Relaxed structures from a DFT study of As on Se's site in free-standing monolayer 1T-ZrSe2

They can include metastable forms and reference structures, such as a clean host or a free molecule. Learned potentials proposed many of the starting structures, and made any amorphous part.

A slab (AsSe71Zr36, charge +2, net moment 1 μB), relaxed in r2SCAN+rVV10:
108
Lattice="22.7573 0 0 -11.3786 19.7084 0 0 0 19" pbc="T T F"
Se 18.884 4.424 7.836
Se 4.005 4.499 7.827
Se 11.38 17.281 7.841
Se 20.834 0.989 7.86
Se 17.025 1.111 7.912
Se 0.071 4.454 7.85
Se -1.935 7.695 7.905
Se 1.949 7.714 7.891
Se 5.787 7.707 7.935
Se -0.017 10.974 7.9
Se 3.828 10.96 7.917
Se 9.495 14.131 7.942
Se -1.928 14.249 7.932
Se 1.878 14.245 7.904
Se 5.699 14.2 7.92
Se -0.029 17.537 7.933
Se 3.765 17.521 7.903
Se 7.572 17.45 7.901
Se 5.602 1.093 8.024
Se 9.459 1.121 7.977
Se 13.253 1.119 7.961
Se 7.649 4.403 7.997
Se 11.403 4.39 8.013
Se 15.18 4.387 8
Se 9.533 7.661 8.018
Se 13.3 7.651 8.033
Se 17.065 7.653 7.998
Se 7.634 10.923 7.962
Se 11.408 10.909 8.02
Se 15.175 10.924 8.015
Se -3.826 10.957 7.96
Se -5.726 14.241 7.979
Se 13.285 14.168 8.002
Se -3.833 17.54 7.959
Se -7.63 17.594 8.028
Se 1.643 1.239 8.343
Zr 20.762 3.339 9.193
Zr 2.156 3.704 9.39
Zr -0.01 6.661 9.401
Zr 1.89 9.91 9.441
Zr 5.638 16.401 9.447
Zr 11.146 19.275 9.413
Zr 7.502 19.672 9.413
Zr 7.596 0.011 9.518
Zr 17.033 3.264 9.549
Zr -3.793 6.608 9.545
Zr 3.908 6.748 9.479
Zr -1.894 9.892 9.483
Zr 5.724 9.903 9.522
Zr -3.792 13.145 9.518
Zr 7.561 13.084 9.525
Zr -0.014 13.165 9.478
Zr 3.768 13.153 9.463
Zr 9.385 16.235 9.489
Zr -5.694 16.41 9.521
Zr -1.914 16.434 9.502
Zr 1.867 16.422 9.479
Zr -0.005 19.705 9.517
Zr 3.761 19.687 9.487
Zr 5.765 3.312 9.558
Zr 9.509 3.293 9.58
Zr 13.27 3.281 9.572
Zr 7.647 6.584 9.587
Zr 11.411 6.567 9.605
Zr 15.187 6.56 9.602
Zr 9.513 9.835 9.597
Zr 13.293 9.828 9.607
Zr -5.689 9.859 9.572
Zr 11.395 13.077 9.592
Zr 15.178 13.111 9.583
Zr 13.287 16.34 9.565
Zr -7.548 19.686 9.703
As 0.394 1.968 10.402
Se 19.105 2.189 10.946
Se -1.822 5.355 10.94
Se 0.014 8.778 11.023
Se 1.885 12.06 11.038
Se 3.772 15.329 11.04
Se 5.676 18.591 11.03
Se 7.591 2.186 11.122
Se 11.396 2.164 11.125
Se 15.209 2.151 11.1
Se 3.785 2.322 11.083
Se 17.128 5.441 11.11
Se 5.69 5.532 11.087
Se 1.917 5.616 11.054
Se -3.739 8.744 11.097
Se 3.786 8.82 11.07
Se 7.579 8.782 11.127
Se -5.658 12.041 11.126
Se 9.458 12.037 11.13
Se -1.888 12.056 11.065
Se 5.657 12.061 11.087
Se -7.578 15.325 11.127
Se -3.803 15.345 11.084
Se -0.012 15.335 11.057
Se 7.528 15.302 11.077
Se 11.331 15.298 11.095
Se 9.367 18.524 11.07
Se -9.594 18.553 11.092
Se -1.916 18.614 11.082
Se 1.889 18.599 11.067
Se 13.304 5.449 11.16
Se 9.499 5.469 11.159
Se 11.396 8.748 11.173
Se 15.209 8.747 11.16
Se 13.289 12.03 11.162
Se -5.685 18.612 11.161

A slab (AsSe71Zr36, charge +2, net moment 3 μB), relaxed in r2SCAN+rVV10:
108
Lattice="22.7573 0 0 -11.3786 19.7084 0 0 0 19" pbc="T T F"
Se 1.904 1.088 7.859
Se 5.707 1.107 7.914
Se 9.488 1.111 7.95
Se 17.047 1.107 7.917
Se 20.849 1.088 7.861
Se -0.003 4.389 7.858
Se 3.867 4.422 7.882
Se 18.887 4.422 7.884
Se -1.92 7.674 7.913
Se 1.916 7.675 7.912
Se -3.814 10.946 7.949
Se 3.81 10.947 7.949
Se -0.002 10.951 7.926
Se -1.903 14.231 7.935
Se 1.9 14.231 7.936
Se 11.377 17.429 7.886
Se -7.59 17.493 7.916
Se -3.793 17.516 7.928
Se -0.001 17.523 7.936
Se 3.79 17.516 7.93
Se 7.586 17.494 7.918
Se 13.267 1.111 7.951
Se 7.604 4.397 7.965
Se 11.377 4.395 7.983
Se 15.15 4.397 7.966
Se 5.714 7.673 7.965
Se 9.488 7.669 8
Se 13.266 7.668 8.001
Se 17.04 7.672 7.965
Se 7.598 10.941 7.984
Se 11.377 10.941 8.002
Se 15.156 10.941 7.984
Se -5.703 14.218 7.951
Se 5.7 14.219 7.952
Se 9.487 14.206 7.97
Se 13.267 14.206 7.969
Zr 1.958 3.322 9.348
Zr 11.377 19.634 9.348
Zr 20.795 3.322 9.35
Zr -0.002 6.595 9.444
Zr -7.565 19.694 9.447
Zr 5.713 3.282 9.509
Zr 9.487 3.284 9.542
Zr 13.266 3.284 9.543
Zr 17.04 3.283 9.511
Zr -3.806 6.592 9.509
Zr 3.803 6.592 9.508
Zr -1.898 9.866 9.489
Zr 1.894 9.866 9.489
Zr 5.692 9.86 9.542
Zr 17.062 9.859 9.542
Zr -3.791 13.14 9.51
Zr -0.002 13.143 9.497
Zr 3.788 13.14 9.511
Zr 7.581 13.132 9.546
Zr 15.173 13.132 9.544
Zr -9.469 16.4 9.513
Zr -5.68 16.417 9.492
Zr -1.894 16.421 9.498
Zr 1.891 16.421 9.499
Zr 5.677 16.417 9.494
Zr 9.466 16.401 9.514
Zr -3.784 19.701 9.491
Zr -0.002 19.704 9.511
Zr 3.781 19.701 9.493
Zr 7.562 19.695 9.45
Zr 7.593 6.573 9.563
Zr 11.377 6.572 9.575
Zr 15.161 6.574 9.564
Zr 9.483 9.852 9.576
Zr 13.27 9.852 9.576
Zr 11.377 13.129 9.568
As -0.001 2.189 10.868
Se 3.749 2.189 11.007
Se 19.004 2.19 11.009
Se -1.877 5.44 11.007
Se 1.873 5.44 11.006
Se -0.002 8.74 11.045
Se -9.504 18.65 11.009
Se -5.707 18.622 11.048
Se 9.502 18.65 11.01
Se 7.569 2.174 11.082
Se 11.377 2.174 11.099
Se 15.184 2.175 11.084
Se 5.666 5.462 11.085
Se 9.475 5.461 11.124
Se 13.279 5.462 11.125
Se 17.087 5.463 11.086
Se -3.774 8.754 11.081
Se 3.77 8.753 11.081
Se 7.57 8.76 11.125
Se 11.377 8.758 11.142
Se 15.184 8.76 11.125
Se -1.891 12.038 11.068
Se 1.887 12.038 11.068
Se 5.674 12.05 11.101
Se -5.677 12.05 11.1
Se 9.472 12.053 11.128
Se 13.283 12.053 11.127
Se -7.581 15.348 11.085
Se -3.794 15.335 11.069
Se -0.002 15.327 11.067
Se 3.791 15.335 11.071
Se 7.578 15.348 11.086
Se 11.377 15.351 11.09
Se -1.905 18.609 11.069
Se 1.901 18.609 11.07
Se 5.703 18.622 11.05

A slab (AsSe71Zr36, net moment 1 μB), relaxed in r2SCAN+rVV10:
108
Lattice="22.7573 0 0 -11.3786 19.7084 0 0 0 19" pbc="T T F"
Se 1.907 1.085 7.949
Se 5.688 1.083 7.931
Se 9.481 1.084 7.924
Se 13.276 1.085 7.922
Se 17.072 1.083 7.928
Se 20.853 1.084 7.948
Se 0.002 4.389 7.941
Se 3.777 4.366 7.925
Se 7.584 4.372 7.91
Se 11.378 4.371 7.906
Se 15.174 4.374 7.909
Se 18.981 4.369 7.922
Se -1.89 7.668 7.924
Se 1.89 7.667 7.924
Se 5.684 7.663 7.907
Se 9.48 7.663 7.895
Se 13.278 7.664 7.897
Se 17.075 7.665 7.909
Se -3.786 10.953 7.923
Se 0 10.951 7.931
Se 3.786 10.953 7.919
Se 7.581 10.953 7.904
Se 11.38 10.955 7.899
Se 15.178 10.954 7.909
Se -5.683 14.238 7.926
Se -1.894 14.235 7.934
Se 1.894 14.234 7.932
Se 5.684 14.239 7.921
Se 9.483 14.241 7.913
Se 13.278 14.24 7.915
Se -7.579 17.521 7.933
Se -3.791 17.516 7.937
Se 0 17.515 7.934
Se 3.792 17.516 7.933
Se 7.582 17.523 7.931
Se 11.38 17.538 7.931
Zr 3.78 0.006 9.512
Zr 7.58 0.005 9.504
Zr 11.38 0.004 9.495
Zr 15.18 0.006 9.498
Zr 18.979 0.009 9.512
Zr 5.656 3.284 9.474
Zr 9.473 3.283 9.477
Zr 13.285 3.284 9.474
Zr 17.102 3.284 9.472
Zr -3.778 6.543 9.473
Zr 3.779 6.541 9.471
Zr 0 6.555 9.499
Zr 7.579 6.563 9.462
Zr 11.379 6.565 9.456
Zr 15.179 6.564 9.463
Zr -5.684 9.847 9.477
Zr -1.896 9.847 9.497
Zr 1.898 9.846 9.497
Zr 5.684 9.847 9.473
Zr 9.48 9.853 9.458
Zr 13.277 9.854 9.461
Zr -7.588 13.147 9.479
Zr -3.795 13.137 9.496
Zr 0.001 13.136 9.499
Zr 3.797 13.137 9.492
Zr 7.591 13.147 9.473
Zr 11.379 13.145 9.471
Zr -9.497 16.448 9.481
Zr -5.695 16.427 9.504
Zr -1.898 16.425 9.501
Zr 1.9 16.425 9.499
Zr 5.698 16.428 9.499
Zr 9.499 16.45 9.481
Zr 0.002 0.068 9.57
Zr -1.839 3.254 9.555
Zr 1.841 3.253 9.565
Se 7.591 2.2 11.049
Se 11.38 2.199 11.045
Se 15.168 2.199 11.046
Se 5.694 5.479 11.04
Se 9.484 5.482 11.031
Se 13.274 5.482 11.031
Se 17.065 5.478 11.04
Se -3.8 8.757 11.046
Se 3.803 8.758 11.044
Se 7.592 8.758 11.029
Se 11.378 8.759 11.023
Se 15.166 8.757 11.032
Se -5.694 12.039 11.048
Se 5.697 12.039 11.043
Se 9.485 12.039 11.033
Se 13.272 12.039 11.036
Se 7.59 15.32 11.048
Se 11.379 15.324 11.048
As -0.002 2.195 11.105
Se 3.822 2.184 11.081
Se 18.938 2.187 11.077
Se -1.901 5.5 11.074
Se 1.901 5.502 11.075
Se 0.001 8.768 11.061
Se -1.898 12.043 11.061
Se 1.901 12.044 11.06
Se -7.59 15.321 11.052
Se -3.791 15.324 11.065
Se 0.002 15.327 11.065
Se 3.795 15.324 11.061
Se -9.463 18.595 11.085
Se -5.679 18.609 11.07
Se -1.891 18.616 11.064
Se 1.895 18.616 11.061
Se 5.68 18.609 11.067
Se 9.464 18.595 11.083

A slab (AsSe71Zr36, net moment 1 μB), relaxed in r2SCAN+rVV10:
108
Lattice="22.7573 0 0 -11.3786 19.7084 0 0 0 19" pbc="T T F"
Se 18.964 4.379 7.777
Se 20.835 0.922 7.852
Se 13.243 1.097 7.915
Se 17.033 1.074 7.858
Se 11.385 4.378 7.941
Se 15.179 4.371 7.896
Se 0.137 4.488 7.851
Se 3.934 4.464 7.929
Se -1.895 7.706 7.857
Se 1.962 7.721 7.911
Se 5.757 7.694 7.937
Se 13.289 7.656 7.929
Se 17.08 7.662 7.896
Se 7.612 10.934 7.929
Se 15.176 10.945 7.94
Se -3.81 10.977 7.914
Se -0.007 10.981 7.89
Se 3.817 10.964 7.918
Se 1.878 14.245 7.9
Se 5.689 14.206 7.918
Se 9.49 14.161 7.937
Se -1.928 14.262 7.929
Se 7.57 17.435 7.913
Se 11.376 17.356 7.932
Se -0.039 17.533 7.929
Se 3.763 17.51 7.891
Se 9.433 1.1 7.968
Se 7.607 4.388 7.995
Se 9.505 7.663 7.963
Se 11.391 10.93 7.963
Se 13.278 14.212 7.995
Se -5.718 14.274 7.968
Se -3.85 17.552 7.984
Se 5.562 1.088 8.098
Se -7.643 17.632 8.099
Se 1.63 1.249 8.508
Zr -1.856 3.261 9.217
Zr 17.092 3.274 9.423
Zr -3.77 6.553 9.423
Zr -0.017 6.649 9.4
Zr 7.509 19.685 9.403
Zr 11.367 0.007 9.502
Zr 9.499 3.296 9.536
Zr 13.288 3.28 9.49
Zr 11.412 6.562 9.515
Zr 15.199 6.554 9.468
Zr 3.893 6.732 9.515
Zr -5.679 9.845 9.488
Zr 9.514 9.835 9.541
Zr 13.298 9.829 9.514
Zr -1.904 9.884 9.46
Zr 1.887 9.905 9.456
Zr 5.721 9.901 9.509
Zr -3.805 13.146 9.502
Zr 7.562 13.089 9.509
Zr 15.17 13.119 9.536
Zr -0.019 13.163 9.474
Zr 3.766 13.155 9.467
Zr 9.391 16.257 9.515
Zr -1.921 16.438 9.508
Zr 1.865 16.429 9.474
Zr 5.641 16.407 9.456
Zr 3.764 19.699 9.462
Zr 7.58 0.02 9.563
Zr 5.733 3.308 9.617
Zr 2.096 3.687 9.568
Zr 7.638 6.579 9.556
Zr 11.396 13.088 9.555
Zr -5.71 16.42 9.562
Zr 13.275 16.373 9.618
Zr 11.129 19.337 9.573
Zr -7.579 19.704 9.826
As 0.294 2.021 10.576
Se 19.082 2.195 10.92
Se -1.842 5.372 10.918
Se 15.228 2.187 11.021
Se 17.126 5.441 11.001
Se -3.762 8.713 11.02
Se -0.007 8.791 11.017
Se -1.898 12.049 11.049
Se 1.882 12.069 11.04
Se 3.764 15.329 11.04
Se 1.891 18.612 11.049
Se 5.658 18.603 11.018
Se 7.635 2.201 11.143
Se 11.418 2.185 11.074
Se 9.524 5.479 11.107
Se 13.323 5.463 11.058
Se 5.714 5.559 11.115
Se 1.892 5.68 11.135
Se 11.408 8.742 11.099
Se 15.206 8.724 11.057
Se 3.791 8.837 11.09
Se 7.594 8.783 11.095
Se -5.666 12.012 11.073
Se 9.466 12.025 11.095
Se 13.292 12.006 11.107
Se 5.661 12.06 11.077
Se -7.571 15.28 11.143
Se -3.797 15.327 11.09
Se -0.014 15.337 11.06
Se 7.518 15.291 11.09
Se 11.318 15.264 11.115
Se 9.301 18.514 11.139
Se -1.897 18.618 11.091
Se 3.847 2.328 11.199
Se -9.574 18.498 11.201
Se -5.662 18.598 11.223

A slab (AsSe71Zr36, charge +1), relaxed in r2SCAN+rVV10:
108
Lattice="22.7573 0 0 -11.3786 19.7084 0 0 0 19" pbc="T T F"
Se 20.84 0.919 7.849
Se 18.966 4.379 7.774
Se 0.137 4.489 7.843
Se 13.242 1.098 7.907
Se 17.034 1.077 7.854
Se 11.386 4.378 7.947
Se 15.183 4.372 7.895
Se 3.941 4.462 7.935
Se -1.898 7.705 7.854
Se 1.967 7.713 7.904
Se 5.758 7.694 7.94
Se 13.285 7.657 7.932
Se 17.08 7.658 7.894
Se 7.618 10.93 7.937
Se 15.176 10.943 7.945
Se -3.811 10.977 7.907
Se -0.009 10.979 7.881
Se 3.824 10.962 7.906
Se 1.875 14.247 7.888
Se 5.695 14.201 7.906
Se 9.49 14.161 7.94
Se -1.93 14.26 7.918
Se 7.581 17.435 7.905
Se 11.381 17.355 7.943
Se -0.039 17.536 7.918
Se 3.763 17.512 7.88
Se 9.428 1.106 7.967
Se 7.61 4.391 8
Se 9.505 7.661 7.968
Se 11.392 10.93 7.967
Se 13.277 14.209 7.999
Se -5.725 14.276 7.966
Se -3.852 17.553 7.983
Se 5.556 1.082 8.102
Se -7.642 17.64 8.103
Se 1.617 1.253 8.518
Zr -1.86 3.264 9.202
Zr 17.092 3.27 9.422
Zr -3.767 6.556 9.422
Zr -0.014 6.65 9.394
Zr 1.882 9.91 9.436
Zr 3.765 13.155 9.449
Zr 5.635 16.409 9.435
Zr 7.51 19.682 9.395
Zr 11.372 0.006 9.494
Zr 9.495 3.294 9.54
Zr 13.284 3.282 9.487
Zr 15.206 6.55 9.465
Zr 11.417 6.561 9.517
Zr 3.896 6.735 9.514
Zr -5.683 9.848 9.484
Zr 9.515 9.835 9.547
Zr 13.302 9.826 9.515
Zr -1.905 9.881 9.452
Zr 5.721 9.9 9.507
Zr -3.802 13.142 9.494
Zr 7.562 13.089 9.507
Zr 15.169 13.124 9.538
Zr -0.021 13.167 9.46
Zr 9.39 16.252 9.516
Zr -1.926 16.441 9.496
Zr 1.862 16.429 9.459
Zr 3.766 19.702 9.451
Zr 7.582 0.022 9.557
Zr 5.726 3.309 9.619
Zr 2.088 3.688 9.558
Zr 7.644 6.576 9.564
Zr 11.401 13.085 9.563
Zr -5.711 16.416 9.557
Zr 13.271 16.379 9.62
Zr 11.126 19.34 9.577
Zr -7.572 19.7 9.847
As 0.304 2.018 10.584
Se 19.085 2.199 10.912
Se -1.844 5.367 10.911
Se 15.231 2.182 11.01
Se 17.127 5.441 10.997
Se -3.757 8.713 11.009
Se -0.004 8.798 11.006
Se -1.898 12.052 11.037
Se 1.88 12.069 11.024
Se -0.011 15.336 11.041
Se 3.764 15.332 11.024
Se 1.89 18.611 11.037
Se 5.654 18.598 11.005
Se 7.636 2.198 11.137
Se 11.421 2.183 11.071
Se 9.523 5.479 11.111
Se 13.324 5.459 11.057
Se 5.707 5.557 11.116
Se 1.883 5.679 11.129
Se 11.413 8.74 11.094
Se 15.209 8.726 11.056
Se 3.786 8.841 11.074
Se 7.592 8.788 11.097
Se -5.663 12.01 11.069
Se 9.461 12.024 11.096
Se 13.292 12.006 11.109
Se 5.656 12.063 11.07
Se -7.567 15.279 11.137
Se -3.794 15.33 11.082
Se 7.51 15.293 11.075
Se 11.316 15.27 11.118
Se 9.292 18.52 11.137
Se -1.898 18.614 11.082
Se 3.844 2.333 11.199
Se -9.577 18.495 11.206
Se -5.657 18.595 11.226

A slab (AsSe71Zr36, charge +1), relaxed in r2SCAN+rVV10:
108
Lattice="22.7573 0 0 -11.3786 19.7084 0 0 0 19" pbc="T T F"
Se 1.911 0.978 7.697
Se -0.186 4.428 7.804
Se 3.892 4.386 7.762
Se 1.869 7.711 7.838
Se 11.367 17.388 7.836
Se 7.755 4.431 7.925
Se 5.774 7.687 7.915
Se 3.794 10.981 7.919
Se -7.587 17.465 7.945
Se 5.623 1.099 8.021
Se 20.815 1.135 7.975
Se -1.988 7.691 8.001
Se 7.631 10.936 7.975
Se 11.404 10.872 8.036
Se -0.048 10.987 7.966
Se 13.288 14.108 7.964
Se -5.702 14.239 8.048
Se 5.682 14.245 7.972
Se 9.483 14.184 7.951
Se -1.936 14.264 8.04
Se 1.871 14.274 8.001
Se 7.556 17.526 7.975
Se 3.772 17.555 8.047
Se 9.49 1.119 8.096
Se 13.28 1.124 8.136
Se 17.057 1.143 8.116
Se 18.976 4.366 8.147
Se 9.542 7.629 8.067
Se 17.063 7.625 8.147
Se 15.182 10.893 8.086
Se -3.84 10.958 8.057
Se -3.823 17.537 8.052
Se -0.026 17.548 8.065
Se 11.421 4.371 8.151
Se 15.213 4.366 8.191
Se 13.308 7.616 8.151
Zr 1.823 3.311 9.003
Zr 5.887 3.428 9.269
Zr 11.358 19.627 9.293
Zr 0.014 6.617 9.443
Zr 3.767 6.588 9.364
Zr 13.247 16.381 9.437
Zr 1.891 9.888 9.457
Zr 5.666 9.859 9.474
Zr 7.569 13.117 9.528
Zr 11.382 13.119 9.548
Zr 3.784 13.153 9.527
Zr 9.465 16.368 9.493
Zr -7.698 19.641 9.461
Zr 7.539 0.011 9.597
Zr -1.848 3.3 9.607
Zr 7.614 6.658 9.599
Zr -1.898 9.863 9.568
Zr 9.502 9.877 9.599
Zr -3.801 13.134 9.621
Zr 15.158 13.123 9.613
Zr -0.018 13.158 9.562
Zr -5.714 16.398 9.623
Zr -1.922 16.441 9.623
Zr 1.886 16.425 9.608
Zr 5.686 16.417 9.558
Zr 7.602 19.674 9.579
Zr 9.556 3.27 9.708
Zr 13.316 3.282 9.74
Zr -3.772 6.584 9.701
Zr 11.398 6.569 9.725
Zr 13.287 9.832 9.67
Zr -5.689 9.858 9.675
Zr -0.007 19.693 9.655
Zr 3.803 19.695 9.661
Zr 17.101 3.266 9.771
Zr 15.198 6.566 9.759
Se 1.914 5.421 10.833
As 0.407 2.055 11.034
Se 5.609 5.405 10.976
Se 3.776 8.721 10.996
Se -9.575 18.509 10.991
Se 9.569 18.596 11.022
Se 2.865 2.072 11.139
Se 7.438 2.266 11.091
Se -1.768 5.469 11.135
Se 0.043 8.746 11.055
Se 7.526 8.774 11.133
Se 1.899 12.019 11.079
Se 5.674 12.028 11.077
Se 9.456 12.046 11.131
Se -7.643 15.335 11.124
Se 3.799 15.308 11.13
Se 7.601 15.315 11.093
Se 11.359 15.31 11.067
Se -5.819 18.688 11.11
Se 19.113 2.147 11.203
Se 9.432 5.492 11.214
Se -3.738 8.781 11.215
Se 11.355 8.784 11.229
Se -5.691 12.058 11.202
Se -1.884 12.051 11.15
Se 13.25 12.061 11.175
Se -3.828 15.349 11.185
Se -0.015 15.325 11.16
Se -1.959 18.633 11.189
Se 1.891 18.593 11.208
Se 5.734 18.577 11.167
Se 11.359 2.167 11.272
Se 15.199 2.15 11.292
Se 13.277 5.466 11.303
Se 17.124 5.474 11.3
Se 15.18 8.78 11.269

A slab (AsSe71Zr36, charge +2, net moment 3 μB), relaxed in HSE06:
108
Lattice="22.7534 0 0 -11.3767 19.705 0 0 0 19" pbc="T T F"
Se 1.897 1.093 7.776
Se 20.855 1.093 7.776
Se -0.001 4.381 7.775
Se 3.942 4.465 7.807
Se 18.814 4.463 7.811
Se 11.377 17.349 7.814
Se 5.734 1.122 7.894
Se 17.019 1.122 7.893
Se -1.942 7.689 7.892
Se 1.942 7.689 7.891
Se -0.001 10.959 7.936
Se -7.585 17.464 7.895
Se -3.784 17.511 7.938
Se 3.783 17.511 7.937
Se 7.585 17.463 7.893
Se 9.497 1.127 7.983
Se 13.256 1.127 7.982
Se 7.628 4.416 8.004
Se 11.377 4.411 8.046
Se 15.127 4.416 8.004
Se 5.742 7.682 8.002
Se 17.012 7.682 8.004
Se -3.828 10.947 7.982
Se 3.828 10.947 7.98
Se 7.612 10.932 8.044
Se 15.142 10.933 8.045
Se -5.707 14.203 7.983
Se -1.903 14.229 7.963
Se 1.902 14.229 7.962
Se 5.707 14.203 7.98
Se 9.492 14.179 8.003
Se 13.262 14.179 8.004
Se -0.001 17.524 7.964
Se 9.497 7.673 8.082
Se 13.257 7.673 8.083
Se 11.377 10.931 8.082
Zr 2.053 3.375 9.163
Zr 20.702 3.372 9.171
Zr 11.375 19.529 9.178
Zr 0 6.601 9.362
Zr -7.557 19.69 9.363
Zr 7.556 19.69 9.362
Zr 5.754 3.281 9.508
Zr 17 3.281 9.508
Zr -3.821 6.626 9.507
Zr 3.822 6.628 9.506
Zr -1.891 9.872 9.489
Zr 1.89 9.873 9.487
Zr -3.784 13.143 9.536
Zr 0 13.145 9.521
Zr 3.783 13.142 9.534
Zr -9.447 16.368 9.509
Zr -5.669 16.417 9.492
Zr -1.89 16.418 9.522
Zr 1.889 16.418 9.521
Zr 5.669 16.417 9.489
Zr 9.446 16.368 9.508
Zr -3.778 19.691 9.49
Zr 0 19.696 9.537
Zr 3.778 19.691 9.49
Zr 9.499 3.283 9.591
Zr 13.255 3.283 9.59
Zr 7.601 6.579 9.632
Zr 15.153 6.579 9.633
Zr -5.696 9.87 9.59
Zr 5.696 9.87 9.588
Zr -7.574 13.123 9.59
Zr 7.574 13.123 9.587
Zr 11.377 13.119 9.633
Zr 11.377 6.576 9.661
Zr 9.486 9.851 9.659
Zr 13.268 9.85 9.659
As 0.001 2.191 10.797
Se 3.682 2.204 10.912
Se 19.066 2.201 10.915
Se -1.852 5.375 10.915
Se 1.853 5.372 10.911
Se -9.542 18.698 10.918
Se 9.539 18.696 10.918
Se 0.001 8.699 11.014
Se -5.74 18.642 11.016
Se 5.739 18.64 11.014
Se 7.546 2.167 11.097
Se 11.377 2.166 11.141
Se 15.207 2.166 11.096
Se 5.639 5.447 11.091
Se 17.114 5.446 11.092
Se -3.752 8.736 11.096
Se 3.752 8.737 11.094
Se -1.886 12.026 11.082
Se 1.887 12.025 11.08
Se -5.667 12.055 11.14
Se 5.667 12.055 11.138
Se -3.801 15.343 11.083
Se 0 15.326 11.087
Se 3.801 15.343 11.081
Se -7.584 15.372 11.097
Se 7.582 15.371 11.095
Se 11.376 15.383 11.094
Se -1.915 18.611 11.083
Se 1.915 18.61 11.083
Se 9.467 5.45 11.187
Se 13.286 5.449 11.187
Se 7.556 8.76 11.186
Se 11.377 8.759 11.225
Se 15.197 8.76 11.187
Se 9.464 12.067 11.186
Se 13.288 12.067 11.187

A slab (AsSe71Zr36, charge +1), relaxed in HSE06:
108
Lattice="22.7534 0 0 -11.3767 19.705 0 0 0 19" pbc="T T F"
Se 1.919 0.978 7.713
Se -0.181 4.421 7.811
Se 3.89 4.369 7.781
Se 1.873 7.703 7.84
Se 11.369 17.379 7.823
Se 7.773 4.434 7.908
Se 5.773 7.679 7.906
Se 3.792 10.975 7.91
Se 9.483 14.176 7.931
Se 5.617 1.1 8.043
Se 20.812 1.136 7.968
Se 9.549 7.626 8.05
Se -1.979 7.686 8
Se 7.63 10.928 7.956
Se 11.409 10.867 8.018
Se -0.044 10.983 7.965
Se 13.294 14.104 7.952
Se -5.694 14.24 8.049
Se 5.678 14.239 7.956
Se -1.932 14.263 8.043
Se 1.869 14.27 7.997
Se -7.579 17.47 7.954
Se 3.769 17.549 8.039
Se 7.554 17.521 7.959
Se 9.491 1.114 8.097
Se 13.279 1.121 8.131
Se 17.056 1.141 8.106
Se 11.429 4.369 8.139
Se 18.977 4.366 8.139
Se 13.313 7.614 8.139
Se 17.067 7.624 8.139
Se 15.188 10.892 8.077
Se -3.832 10.957 8.055
Se -3.82 17.536 8.062
Se -0.026 17.542 8.067
Se 15.215 4.365 8.18
Zr 1.817 3.306 9.034
Zr 5.918 3.438 9.258
Zr 11.353 19.613 9.278
Zr 0.017 6.613 9.444
Zr 3.773 6.582 9.361
Zr 13.245 16.371 9.427
Zr 1.894 9.883 9.453
Zr 5.669 9.856 9.458
Zr 3.785 13.148 9.514
Zr 7.57 13.112 9.503
Zr 11.383 13.115 9.526
Zr 5.686 16.41 9.54
Zr 9.463 16.36 9.469
Zr -7.707 19.629 9.481
Zr 7.54 0.013 9.604
Zr -1.85 3.3 9.6
Zr 7.626 6.665 9.581
Zr -1.894 9.86 9.564
Zr 9.507 9.877 9.576
Zr -3.796 13.131 9.619
Zr 15.161 13.117 9.604
Zr -0.015 13.154 9.56
Zr -5.71 16.393 9.627
Zr -1.92 16.438 9.626
Zr 1.889 16.42 9.603
Zr 3.806 19.689 9.649
Zr 7.602 19.666 9.565
Zr 9.574 3.27 9.695
Zr 13.324 3.28 9.728
Zr -3.767 6.58 9.692
Zr 11.405 6.569 9.71
Zr 15.202 6.564 9.745
Zr 13.29 9.83 9.654
Zr -5.682 9.853 9.667
Zr -0.002 19.687 9.652
Zr 17.102 3.264 9.756
Se 1.918 5.42 10.835
As 0.378 2.025 11.047
Se 5.628 5.409 10.963
Se 0.047 8.743 11.049
Se 3.784 8.719 10.985
Se 11.353 15.3 11.045
Se -9.586 18.491 10.985
Se 9.564 18.581 11.003
Se 7.455 2.277 11.082
Se -1.769 5.468 11.129
Se 7.533 8.775 11.113
Se -1.88 12.046 11.145
Se 1.906 12.014 11.069
Se 5.679 12.022 11.056
Se 9.457 12.041 11.105
Se -7.645 15.326 11.115
Se 3.805 15.301 11.115
Se 7.602 15.306 11.068
Se -5.813 18.683 11.115
Se 2.81 2.051 11.169
Se 19.109 2.141 11.188
Se 9.44 5.494 11.195
Se -3.735 8.777 11.205
Se 11.357 8.784 11.208
Se -5.688 12.052 11.192
Se 13.247 12.057 11.157
Se -3.824 15.343 11.185
Se -0.009 15.32 11.155
Se -1.952 18.63 11.189
Se 1.897 18.588 11.199
Se 5.736 18.569 11.15
Se 15.202 2.148 11.277
Se 11.367 2.169 11.262
Se 13.281 5.465 11.287
Se 17.123 5.47 11.286
Se 15.179 8.777 11.254
